Relaxed structures from a DFT study of BCl3 adsorbed on bare NiSi(010), in the setting Pnma, whose b is the shortest axis

They can include metastable forms and reference structures, such as a clean host or a free molecule. Learned potentials proposed many of the starting structures, and made any amorphous part.

A slab (1 B, 3 Cl, 40 Ni and 40 Si atoms), relaxed in r2SCAN+rVV10 with the first 32 atoms held:
84
Lattice="10.1792 0 0 0 11.0949 0 0 0 28" pbc="T T F"
Si 4.181 0.468 5
Si 9.271 0.468 5
Si 1.636 2.305 5
Si 6.726 2.305 5
Ni 5.048 3.819 5
Ni 10.138 3.819 5
Ni 2.503 4.502 5
Ni 7.593 4.502 5
Si 4.181 6.016 5
Si 9.271 6.016 5
Si 1.636 7.853 5
Si 6.726 7.853 5
Ni 5.048 9.367 5
Ni 10.138 9.367 5
Ni 2.503 10.049 5
Ni 7.593 10.049 5
Ni 2.586 1.046 6.674
Ni 7.676 1.046 6.674
Ni 0.041 1.728 6.674
Ni 5.131 1.728 6.674
Si 3.453 3.242 6.674
Si 8.543 3.242 6.674
Si 0.908 5.079 6.674
Si 5.998 5.079 6.674
Ni 2.586 6.593 6.674
Ni 7.676 6.593 6.674
Ni 0.041 7.276 6.674
Ni 5.131 7.276 6.674
Si 3.453 8.79 6.674
Si 8.543 8.79 6.674
Si 0.908 10.627 6.674
Si 5.998 10.627 6.674
Si 4.19 5.829 8.185
Si 9.257 5.833 8.173
Si 1.637 8.048 8.175
Si 6.708 8.033 8.19
Si 4.17 0.578 8.422
Si 9.259 0.564 8.415
Si 1.622 2.205 8.399
Ni 5.038 3.707 8.377
Ni 10.117 3.718 8.362
Ni 2.476 4.38 8.386
Ni 7.553 4.392 8.358
Ni 5.002 9.487 8.4
Ni 10.099 9.473 8.351
Ni 2.483 10.156 8.377
Ni 7.57 10.155 8.374
Si 6.728 2.178 8.454
Ni 2.587 6.616 9.564
Ni 7.664 6.618 9.605
Ni 0.033 7.256 9.564
Ni 5.103 7.265 9.615
Si 0.873 5.182 9.879
Si 5.961 5.166 9.906
Si 8.517 8.718 9.898
Si 3.369 8.724 9.979
Ni 2.537 1.09 10.205
Ni 0.024 1.682 10.186
Si 3.495 3.294 10.206
Si 8.595 3.308 10.165
Si 0.925 10.524 10.188
Si 6.105 10.562 10.201
Ni 7.684 1.108 10.326
Ni 5.104 1.668 10.256
Ni 2.457 4.949 11.468
Ni 7.568 4.941 11.483
Si 1.69 7.365 11.52
Ni 5.054 8.934 11.479
Ni 10.072 8.852 11.499
Si 4.099 11.044 11.515
Si 1.525 2.764 11.598
Si 6.704 2.759 11.649
Ni 4.993 4.181 11.609
Ni 10.045 4.27 11.586
Si 4.281 6.403 11.573
Si 9.319 6.488 11.569
Si 6.85 7.478 11.582
Ni 7.6 9.704 11.627
Si 9.356 0.103 11.786
Ni 2.37 9.63 11.762
B 0.108 0.358 13.617
Cl 1.41 2.05 13.694
Cl 1.387 10.106 13.918
Cl 9.193 0.577 15.008

A slab (1 B, 3 Cl, 40 Ni and 40 Si atoms), relaxed in r2SCAN+rVV10 with the first 32 atoms held:
84
Lattice="10.1792 0 0 0 11.0949 0 0 0 28" pbc="T T F"
Si 4.181 0.468 5
Si 9.271 0.468 5
Si 1.636 2.305 5
Si 6.726 2.305 5
Ni 5.048 3.819 5
Ni 10.138 3.819 5
Ni 2.503 4.502 5
Ni 7.593 4.502 5
Si 4.181 6.016 5
Si 9.271 6.016 5
Si 1.636 7.853 5
Si 6.726 7.853 5
Ni 5.048 9.367 5
Ni 10.138 9.367 5
Ni 2.503 10.049 5
Ni 7.593 10.049 5
Ni 2.586 1.046 6.674
Ni 7.676 1.046 6.674
Ni 0.041 1.728 6.674
Ni 5.131 1.728 6.674
Si 3.453 3.242 6.674
Si 8.543 3.242 6.674
Si 0.908 5.079 6.674
Si 5.998 5.079 6.674
Ni 2.586 6.593 6.674
Ni 7.676 6.593 6.674
Ni 0.041 7.276 6.674
Ni 5.131 7.276 6.674
Si 3.453 8.79 6.674
Si 8.543 8.79 6.674
Si 0.908 10.627 6.674
Si 5.998 10.627 6.674
Si 4.147 5.854 8.198
Si 9.286 5.855 8.211
Si 1.651 7.979 8.221
Si 6.735 8.032 8.185
Ni 10.117 9.441 8.333
Si 4.163 0.572 8.419
Si 9.264 0.553 8.411
Si 1.618 2.221 8.404
Si 6.708 2.219 8.419
Ni 5.019 3.736 8.387
Ni 10.121 3.735 8.363
Ni 2.446 4.409 8.363
Ni 7.57 4.409 8.375
Ni 5.017 9.481 8.365
Ni 2.489 10.122 8.362
Ni 7.575 10.151 8.369
Ni 7.68 6.627 9.627
Ni 5.128 7.282 9.578
Ni 2.577 6.586 9.718
Ni 0.048 7.252 9.652
Si 5.969 5.186 9.904
Si 3.412 8.712 9.931
Si 8.535 8.726 9.91
Si 0.895 5.11 10.024
Si 0.937 10.528 10.148
Ni 2.542 1.067 10.172
Ni 7.646 1.121 10.235
Ni 0.009 1.652 10.215
Ni 5.072 1.709 10.238
Si 3.392 3.342 10.212
Si 8.671 3.362 10.206
Si 6.047 10.582 10.169
Si 6.68 2.794 11.547
Ni 7.551 4.958 11.504
Si 4.328 6.463 11.537
Ni 5.027 8.943 11.494
Ni 10.094 8.944 11.54
Si 4.117 0.02 11.586
Si 9.246 0.048 11.635
Ni 4.963 4.194 11.572
Si 9.332 6.458 11.592
Si 1.705 7.467 11.65
Si 6.836 7.487 11.592
Ni 2.417 9.69 11.625
Ni 7.539 9.711 11.6
Si 1.557 2.623 11.664
Ni 2.485 5.076 11.738
Ni 10.06 4.244 11.773
B 1.674 2.746 13.686
Cl 2.842 4.252 13.95
Cl 10.062 3.429 13.982
Cl 2.077 1.368 14.752

A slab (1 B, 3 Cl, 40 Ni and 40 Si atoms), relaxed in r2SCAN+rVV10 with the first 32 atoms held:
84
Lattice="10.1792 0 0 0 11.0949 0 0 0 28" pbc="T T F"
Si 4.181 0.468 5
Si 9.271 0.468 5
Si 1.636 2.305 5
Si 6.726 2.305 5
Ni 5.048 3.819 5
Ni 10.138 3.819 5
Ni 2.503 4.502 5
Ni 7.593 4.502 5
Si 4.181 6.016 5
Si 9.271 6.016 5
Si 1.636 7.853 5
Si 6.726 7.853 5
Ni 5.048 9.367 5
Ni 10.138 9.367 5
Ni 2.503 10.049 5
Ni 7.593 10.049 5
Ni 2.586 1.046 6.674
Ni 7.676 1.046 6.674
Ni 0.041 1.728 6.674
Ni 5.131 1.728 6.674
Si 3.453 3.242 6.674
Si 8.543 3.242 6.674
Si 0.908 5.079 6.674
Si 5.998 5.079 6.674
Ni 2.586 6.593 6.674
Ni 7.676 6.593 6.674
Ni 0.041 7.276 6.674
Ni 5.131 7.276 6.674
Si 3.453 8.79 6.674
Si 8.543 8.79 6.674
Si 0.908 10.627 6.674
Si 5.998 10.627 6.674
Si 4.178 5.827 8.177
Si 9.271 5.836 8.178
Si 6.719 8.042 8.183
Si 1.619 8.053 8.18
Si 4.171 0.566 8.404
Si 9.268 0.584 8.428
Si 1.626 2.197 8.418
Si 6.719 2.204 8.409
Ni 5.026 3.711 8.38
Ni 10.123 3.712 8.38
Ni 2.467 4.386 8.377
Ni 7.56 4.394 8.358
Ni 5.006 9.475 8.37
Ni 10.096 9.501 8.427
Ni 2.476 10.161 8.356
Ni 7.582 10.151 8.37
Ni 2.577 6.626 9.564
Ni 7.668 6.614 9.578
Ni 0.015 7.269 9.597
Ni 5.108 7.26 9.586
Si 0.878 5.179 9.894
Si 5.963 5.173 9.895
Si 3.387 8.733 9.933
Si 8.454 8.723 9.978
Ni 2.576 1.11 10.208
Ni 7.653 1.099 10.219
Ni 5.113 1.691 10.202
Si 3.46 3.304 10.203
Si 8.617 3.301 10.178
Si 6.047 10.544 10.167
Ni 0.035 1.65 10.278
Si 1.126 10.475 10.284
Ni 7.574 4.948 11.475
Ni 2.459 4.969 11.481
Si 6.774 7.371 11.538
Ni 5.018 8.911 11.495
Ni 10.127 8.891 11.501
Si 9.223 11.022 11.489
Si 6.68 2.774 11.584
Ni 4.979 4.199 11.587
Ni 10.085 4.215 11.597
Si 4.268 6.426 11.565
Si 9.35 6.437 11.576
Si 1.692 7.338 11.564
Si 4.158 0.127 11.651
Si 1.592 2.707 11.733
Ni 2.512 9.5 11.809
Ni 7.469 9.629 11.773
B 4.761 10.165 13.19
Cl 1.964 2.057 13.681
Cl 6.43 10.247 13.958
Cl 3.379 9.589 14.239

A slab (1 B, 3 Cl, 40 Ni and 40 Si atoms), relaxed in r2SCAN+rVV10 with the first 32 atoms held:
84
Lattice="10.1792 0 0 0 11.0949 0 0 0 28" pbc="T T F"
Si 4.181 0.468 5
Si 9.271 0.468 5
Si 1.636 2.305 5
Si 6.726 2.305 5
Ni 5.048 3.819 5
Ni 10.138 3.819 5
Ni 2.503 4.502 5
Ni 7.593 4.502 5
Si 4.181 6.016 5
Si 9.271 6.016 5
Si 1.636 7.853 5
Si 6.726 7.853 5
Ni 5.048 9.367 5
Ni 10.138 9.367 5
Ni 2.503 10.049 5
Ni 7.593 10.049 5
Ni 2.586 1.046 6.674
Ni 7.676 1.046 6.674
Ni 0.041 1.728 6.674
Ni 5.131 1.728 6.674
Si 3.453 3.242 6.674
Si 8.543 3.242 6.674
Si 0.908 5.079 6.674
Si 5.998 5.079 6.674
Ni 2.586 6.593 6.674
Ni 7.676 6.593 6.674
Ni 0.041 7.276 6.674
Ni 5.131 7.276 6.674
Si 3.453 8.79 6.674
Si 8.543 8.79 6.674
Si 0.908 10.627 6.674
Si 5.998 10.627 6.674
Si 4.174 5.826 8.183
Si 9.254 5.815 8.18
Si 1.632 8.042 8.176
Si 6.726 8.033 8.178
Si 4.174 0.571 8.41
Si 9.261 0.577 8.418
Si 1.625 2.208 8.404
Si 6.723 2.19 8.428
Ni 5.038 3.717 8.37
Ni 10.11 3.708 8.356
Ni 2.462 4.394 8.37
Ni 7.551 4.368 8.427
Ni 5.015 9.475 8.358
Ni 10.101 9.484 8.378
Ni 2.481 10.158 8.38
Ni 7.579 10.157 8.38
Ni 2.563 6.609 9.585
Ni 7.649 6.6 9.595
Ni 0.032 7.243 9.563
Ni 5.123 7.255 9.577
Si 0.843 5.136 9.932
Si 3.419 8.697 9.895
Si 8.512 8.69 9.894
Si 5.909 5.147 9.977
Ni 2.568 1.085 10.203
Ni 0.031 1.664 10.209
Ni 5.108 1.674 10.221
Si 3.503 3.327 10.168
Si 0.917 10.564 10.204
Si 6.073 10.567 10.179
Ni 7.669 1.125 10.278
Si 8.761 3.395 10.285
Si 6.678 2.849 11.49
Ni 2.473 4.961 11.495
Ni 7.581 4.98 11.501
Si 4.23 6.503 11.539
Ni 5.029 8.918 11.477
Ni 10.093 8.899 11.481
Si 9.328 6.532 11.564
Si 1.723 7.441 11.565
Si 6.806 7.429 11.577
Ni 2.434 9.667 11.588
Ni 7.54 9.651 11.599
Si 4.135 11.093 11.584
Si 9.225 0.066 11.733
Si 1.613 2.649 11.652
Ni 4.924 4.244 11.774
Ni 10.148 4.37 11.809
B 2.216 3.704 13.191
Cl 9.598 0.719 13.679
Cl 3.884 3.631 13.963
Cl 0.83 4.275 14.237

A slab (1 B, 3 Cl, 40 Ni and 40 Si atoms), relaxed in rev-vdW-DF2 with the first 32 atoms held:
84
Lattice="10.2708 0 0 0 11.1947 0 0 0 28.252" pbc="T T F"
Si 4.219 0.472 5.045
Si 9.354 0.472 5.045
Si 1.651 2.326 5.045
Si 6.787 2.326 5.045
Ni 5.093 3.853 5.045
Ni 10.229 3.853 5.045
Ni 2.526 4.543 5.045
Ni 7.661 4.543 5.045
Si 4.219 6.07 5.045
Si 9.354 6.07 5.045
Si 1.651 7.924 5.045
Si 6.787 7.924 5.045
Ni 5.093 9.451 5.045
Ni 10.229 9.451 5.045
Ni 2.526 10.139 5.045
Ni 7.661 10.139 5.045
Ni 2.609 1.055 6.734
Ni 7.745 1.055 6.734
Ni 0.041 1.744 6.734
Ni 5.177 1.744 6.734
Si 3.484 3.271 6.734
Si 8.62 3.271 6.734
Si 0.916 5.125 6.734
Si 6.052 5.125 6.734
Ni 2.609 6.652 6.734
Ni 7.745 6.652 6.734
Ni 0.041 7.341 6.734
Ni 5.177 7.341 6.734
Si 3.484 8.869 6.734
Si 8.62 8.869 6.734
Si 0.916 10.723 6.734
Si 6.052 10.723 6.734
Si 9.343 5.999 8.348
Si 6.762 7.983 8.346
Si 4.2 0.496 8.426
Si 9.33 0.516 8.443
Si 1.63 2.296 8.426
Ni 5.087 3.81 8.401
Ni 10.215 3.819 8.411
Ni 7.644 4.501 8.412
Si 4.191 6.01 8.367
Si 1.641 7.984 8.365
Ni 5.073 9.483 8.414
Ni 10.212 9.497 8.434
Ni 2.507 10.171 8.431
Ni 7.65 10.181 8.412
Si 6.795 2.282 8.458
Ni 2.493 4.497 8.464
Ni 7.731 6.665 9.92
Ni 0.025 7.326 9.932
Si 6.033 5.152 10.035
Ni 2.583 6.659 9.982
Ni 5.178 7.312 9.971
Si 8.6 8.834 10.037
Ni 2.599 1.081 10.149
Ni 5.182 1.712 10.142
Si 3.542 3.268 10.149
Si 0.848 5.147 10.115
Si 3.489 8.818 10.059
Si 6.123 10.711 10.139
Ni 0.04 1.729 10.16
Si 8.68 3.322 10.167
Si 0.896 10.742 10.18
Ni 7.771 1.106 10.255
Ni 2.505 4.65 11.578
Ni 7.603 4.706 11.599
Ni 5.111 9.308 11.591
Ni 10.163 9.321 11.592
Ni 2.483 10.021 11.626
Si 4.24 0.228 11.657
Si 6.757 2.539 11.718
Si 1.611 2.562 11.676
Ni 5.054 3.984 11.673
Si 4.243 6.141 11.728
Si 9.326 6.242 11.725
Si 6.871 7.829 11.738
Si 1.653 7.876 11.702
Ni 7.645 10.01 11.66
Ni 10.131 4.035 11.827
Si 9.365 0.34 11.88
B 9.879 1.214 13.684
Cl 1.621 1.374 13.699
Cl 9.371 3.036 13.844
Cl 9.377 0.261 15.121

A slab (1 B, 3 Cl, 40 Ni and 40 Si atoms), relaxed in vdW-DF2 with the first 32 atoms held:
84
Lattice="10.5823 0 0 0 11.5342 0 0 0 29.1088" pbc="T T F"
Si 4.347 0.486 5.198
Si 9.638 0.486 5.198
Si 1.701 2.396 5.198
Si 6.992 2.396 5.198
Ni 5.248 3.97 5.198
Ni 10.54 3.97 5.198
Ni 2.602 4.68 5.198
Ni 7.894 4.68 5.198
Si 4.347 6.254 5.198
Si 9.638 6.254 5.198
Si 1.701 8.164 5.198
Si 6.992 8.164 5.198
Ni 5.248 9.738 5.198
Ni 10.54 9.738 5.198
Ni 2.602 10.447 5.198
Ni 7.894 10.447 5.198
Ni 2.688 1.087 6.938
Ni 7.98 1.087 6.938
Ni 0.043 1.796 6.938
Ni 5.334 1.796 6.938
Si 3.59 3.37 6.938
Si 8.881 3.37 6.938
Si 0.944 5.28 6.938
Si 6.236 5.28 6.938
Ni 2.688 6.854 6.938
Ni 7.98 6.854 6.938
Ni 0.043 7.564 6.938
Ni 5.334 7.564 6.938
Si 3.59 9.138 6.938
Si 8.881 9.138 6.938
Si 0.944 11.048 6.938
Si 6.236 11.048 6.938
Si 4.312 0.478 8.642
Si 4.313 6.2 8.622
Si 9.602 6.206 8.612
Si 1.665 8.22 8.62
Si 6.957 8.21 8.611
Si 9.616 0.512 8.695
Si 1.653 2.394 8.661
Si 6.98 2.386 8.681
Ni 5.258 3.97 8.652
Ni 10.541 3.976 8.67
Ni 2.602 4.623 8.697
Ni 7.895 4.63 8.657
Ni 5.247 9.78 8.652
Ni 10.542 9.803 8.694
Ni 2.605 10.438 8.659
Ni 7.904 10.449 8.655
Si 6.238 5.334 10.342
Si 0.926 5.369 10.345
Ni 2.656 6.908 10.301
Ni 7.941 6.891 10.286
Ni 0 7.529 10.293
Ni 5.309 7.51 10.305
Si 3.611 9.069 10.35
Si 8.861 9.068 10.334
Ni 2.666 1.141 10.403
Ni 5.312 1.738 10.391
Si 3.624 3.31 10.429
Si 8.915 3.33 10.417
Si 0.953 11.124 10.447
Si 6.295 11.082 10.391
Ni 7.975 1.149 10.507
Ni 0.027 1.744 10.537
Ni 2.573 4.745 11.812
Ni 10.48 9.706 11.824
Ni 5.22 4.059 11.915
Ni 10.498 4.092 11.91
Ni 7.863 4.719 11.869
Ni 5.264 9.684 11.865
Ni 7.858 10.337 11.904
Ni 2.581 10.359 11.883
Si 4.348 0.262 11.978
Si 4.335 6.205 12.044
Si 1.658 8.235 12.011
Si 1.681 2.613 12.095
Si 6.937 2.579 12.051
Si 9.605 6.23 12.062
Si 7.008 8.182 12.075
Si 9.577 0.333 12.215
Cl 2.144 1.88 14.075
B 9.624 0.818 14.195
Cl 9.177 2.405 14.861
Cl 9.968 11.047 15.344

A slab (1 B, 3 Cl, 40 Ni and 40 Si atoms), relaxed in rev-vdW-DF2 with the first 32 atoms held:
84
Lattice="10.2708 0 0 0 11.1947 0 0 0 28.252" pbc="T T F"
Si 4.219 0.472 5.045
Si 9.354 0.472 5.045
Si 1.651 2.326 5.045
Si 6.787 2.326 5.045
Ni 5.093 3.853 5.045
Ni 10.229 3.853 5.045
Ni 2.526 4.543 5.045
Ni 7.661 4.543 5.045
Si 4.219 6.07 5.045
Si 9.354 6.07 5.045
Si 1.651 7.924 5.045
Si 6.787 7.924 5.045
Ni 5.093 9.451 5.045
Ni 10.229 9.451 5.045
Ni 2.526 10.139 5.045
Ni 7.661 10.139 5.045
Ni 2.609 1.055 6.734
Ni 7.745 1.055 6.734
Ni 0.041 1.744 6.734
Ni 5.177 1.744 6.734
Si 3.484 3.271 6.734
Si 8.62 3.271 6.734
Si 0.916 5.125 6.734
Si 6.052 5.125 6.734
Ni 2.609 6.652 6.734
Ni 7.745 6.652 6.734
Ni 0.041 7.341 6.734
Ni 5.177 7.341 6.734
Si 3.484 8.869 6.734
Si 8.62 8.869 6.734
Si 0.916 10.723 6.734
Si 6.052 10.723 6.734
Si 9.356 5.993 8.345
Si 6.767 8.007 8.331
Si 9.372 0.507 8.437
Si 1.63 2.289 8.437
Si 6.754 2.316 8.412
Ni 5.064 3.813 8.423
Ni 10.219 3.815 8.417
Ni 7.645 4.509 8.405
Si 4.168 6.008 8.364
Si 1.646 7.984 8.367
Ni 5.067 9.495 8.424
Ni 10.216 9.5 8.436
Ni 2.515 10.179 8.417
Ni 7.656 10.181 8.377
Si 4.22 0.519 8.46
Ni 2.491 4.486 8.478
Ni 7.744 6.691 9.884
Ni 0.018 7.341 9.928
Ni 5.166 7.323 9.925
Ni 7.761 1.078 10.037
Si 6.052 5.167 10.014
Ni 2.576 6.675 10.008
Si 8.588 8.854 10.039
Ni 2.609 1.073 10.145
Si 0.86 5.133 10.126
Si 3.461 8.825 10.053
Si 6.149 10.69 10.14
Ni 0.046 1.726 10.212
Ni 5.223 1.694 10.248
Si 3.535 3.232 10.194
Si 8.659 3.306 10.16
Si 0.905 10.75 10.179
Ni 5.132 3.95 11.639
Ni 2.525 4.658 11.571
Ni 7.614 4.753 11.569
Ni 5.089 9.278 11.574
Ni 10.129 9.39 11.609
Ni 2.46 10.008 11.647
Si 4.235 0.193 11.66
Si 4.305 6.101 11.692
Si 9.368 6.22 11.71
Si 6.81 7.73 11.734
Si 1.582 7.88 11.708
Ni 7.604 9.934 11.702
Si 9.218 0.403 11.846
Si 1.627 2.536 11.789
Si 6.918 2.483 11.811
Ni 10.128 4.01 11.824
B 8.236 1.624 13.233
Cl 2.073 1.617 13.65
Cl 9.275 3.074 13.891
Cl 7.419 0.652 14.534

A slab (1 B, 3 Cl, 40 Ni and 40 Si atoms), relaxed in vdW-DF2 with the first 32 atoms held:
84
Lattice="10.5823 0 0 0 11.5342 0 0 0 29.1088" pbc="T T F"
Si 4.347 0.486 5.198
Si 9.638 0.486 5.198
Si 1.701 2.396 5.198
Si 6.992 2.396 5.198
Ni 5.248 3.97 5.198
Ni 10.54 3.97 5.198
Ni 2.602 4.68 5.198
Ni 7.894 4.68 5.198
Si 4.347 6.254 5.198
Si 9.638 6.254 5.198
Si 1.701 8.164 5.198
Si 6.992 8.164 5.198
Ni 5.248 9.738 5.198
Ni 10.54 9.738 5.198
Ni 2.602 10.447 5.198
Ni 7.894 10.447 5.198
Ni 2.688 1.087 6.938
Ni 7.98 1.087 6.938
Ni 0.043 1.796 6.938
Ni 5.334 1.796 6.938
Si 3.59 3.37 6.938
Si 8.881 3.37 6.938
Si 0.944 5.28 6.938
Si 6.236 5.28 6.938
Ni 2.688 6.854 6.938
Ni 7.98 6.854 6.938
Ni 0.043 7.564 6.938
Ni 5.334 7.564 6.938
Si 3.59 9.138 6.938
Si 8.881 9.138 6.938
Si 0.944 11.048 6.938
Si 6.236 11.048 6.938
Si 1.665 2.403 8.649
Si 6.944 2.418 8.62
Si 4.291 6.213 8.623
Si 9.611 6.221 8.627
Si 1.659 8.211 8.632
Si 6.961 8.227 8.607
Ni 2.614 10.445 8.65
Ni 7.9 10.438 8.624
Si 4.346 0.487 8.681
Si 9.645 0.477 8.66
Ni 5.245 3.978 8.656
Ni 10.547 3.99 8.671
Ni 2.605 4.62 8.711
Ni 7.894 4.638 8.668
Ni 5.246 9.783 8.669
Ni 10.533 9.792 8.695
Ni 7.981 1.107 10.256
Si 6.233 5.344 10.333
Ni 7.941 6.917 10.272
Ni 5.287 7.513 10.295
Ni 10.558 7.57 10.344
Si 3.579 9.078 10.345
Ni 2.68 1.135 10.385
Si 3.672 3.276 10.449
Si 8.888 3.276 10.398
Si 0.929 5.383 10.356
Ni 2.643 6.924 10.353
Si 8.826 9.132 10.405
Si 6.355 11.032 10.426
Si 0.97 11.117 10.405
Ni 0.036 1.737 10.482
Ni 5.381 1.706 10.5
Ni 2.588 4.704 11.79
Ni 7.872 4.716 11.797
Ni 5.303 4.007 11.913
Ni 10.489 4.063 11.862
Ni 5.215 9.659 11.852
Ni 10.445 9.843 11.889
Ni 2.563 10.379 11.894
Si 4.343 0.258 11.98
Si 4.361 6.137 12.019
Si 9.6 6.2 12.04
Si 1.587 8.294 12.031
Si 1.658 2.58 12.085
Si 6.928 8.11 12.051
Ni 7.819 10.265 12.111
Si 9.479 0.481 12.185
Si 7.113 2.504 12.166
B 8.269 1.462 13.599
Cl 1.973 1.794 14.053
Cl 7.279 11.449 14.27
Cl 8.925 2.511 14.934

A slab (40 Ni and 40 Si atoms), relaxed in r2SCAN+rVV10 with the first 32 atoms held:
80
Lattice="10.1792 0 0 0 11.0949 0 0 0 24" pbc="T T F"
Si 4.181 0.468 5
Si 9.271 0.468 5
Si 1.636 2.305 5
Si 6.726 2.305 5
Ni 5.048 3.819 5
Ni 10.138 3.819 5
Ni 2.503 4.502 5
Ni 7.593 4.502 5
Si 4.181 6.016 5
Si 9.271 6.016 5
Si 1.636 7.853 5
Si 6.726 7.853 5
Ni 5.048 9.367 5
Ni 10.138 9.367 5
Ni 2.503 10.049 5
Ni 7.593 10.049 5
Ni 2.586 1.046 6.674
Ni 7.676 1.046 6.674
Ni 0.041 1.728 6.674
Ni 5.131 1.728 6.674
Si 3.453 3.242 6.674
Si 8.543 3.242 6.674
Si 0.908 5.079 6.674
Si 5.998 5.079 6.674
Ni 2.586 6.593 6.674
Ni 7.676 6.593 6.674
Ni 0.041 7.276 6.674
Ni 5.131 7.276 6.674
Si 3.453 8.79 6.674
Si 8.543 8.79 6.674
Si 0.908 10.627 6.674
Si 5.998 10.627 6.674
Si 4.175 0.461 8.336
Si 9.265 0.46 8.336
Si 1.63 2.314 8.336
Si 6.72 2.314 8.335
Ni 5.037 3.815 8.341
Ni 10.126 3.815 8.342
Ni 2.492 4.504 8.341
Ni 7.581 4.503 8.342
Si 4.175 6.005 8.333
Si 9.265 6.005 8.333
Si 1.63 7.863 8.333
Si 6.719 7.864 8.332
Ni 5.036 9.366 8.341
Ni 10.127 9.365 8.342
Ni 2.492 10.054 8.341
Ni 7.582 10.053 8.342
Ni 2.576 1.063 10.006
Ni 7.665 1.062 10.004
Ni 0.032 1.711 10.006
Ni 5.12 1.711 10.005
Si 3.457 3.239 10.023
Si 8.547 3.238 10.023
Si 0.911 5.086 10.019
Si 5.999 5.087 10.018
Ni 2.578 6.61 9.998
Ni 7.667 6.61 9.996
Ni 0.033 7.259 9.997
Ni 5.122 7.259 9.997
Si 3.455 8.784 10.02
Si 8.544 8.782 10.019
Si 0.912 10.631 10.024
Si 6 10.631 10.023
Si 4.196 0.382 11.628
Si 9.285 0.381 11.626
Si 1.653 2.394 11.627
Si 6.742 2.393 11.625
Ni 5.012 3.824 11.554
Ni 10.101 3.824 11.555
Ni 2.469 4.51 11.553
Ni 7.558 4.509 11.551
Si 4.199 5.943 11.63
Si 9.287 5.943 11.629
Si 1.653 7.927 11.629
Si 6.742 7.925 11.629
Ni 5.013 9.36 11.553
Ni 10.102 9.36 11.552
Ni 2.466 10.046 11.556
Ni 7.556 10.044 11.554
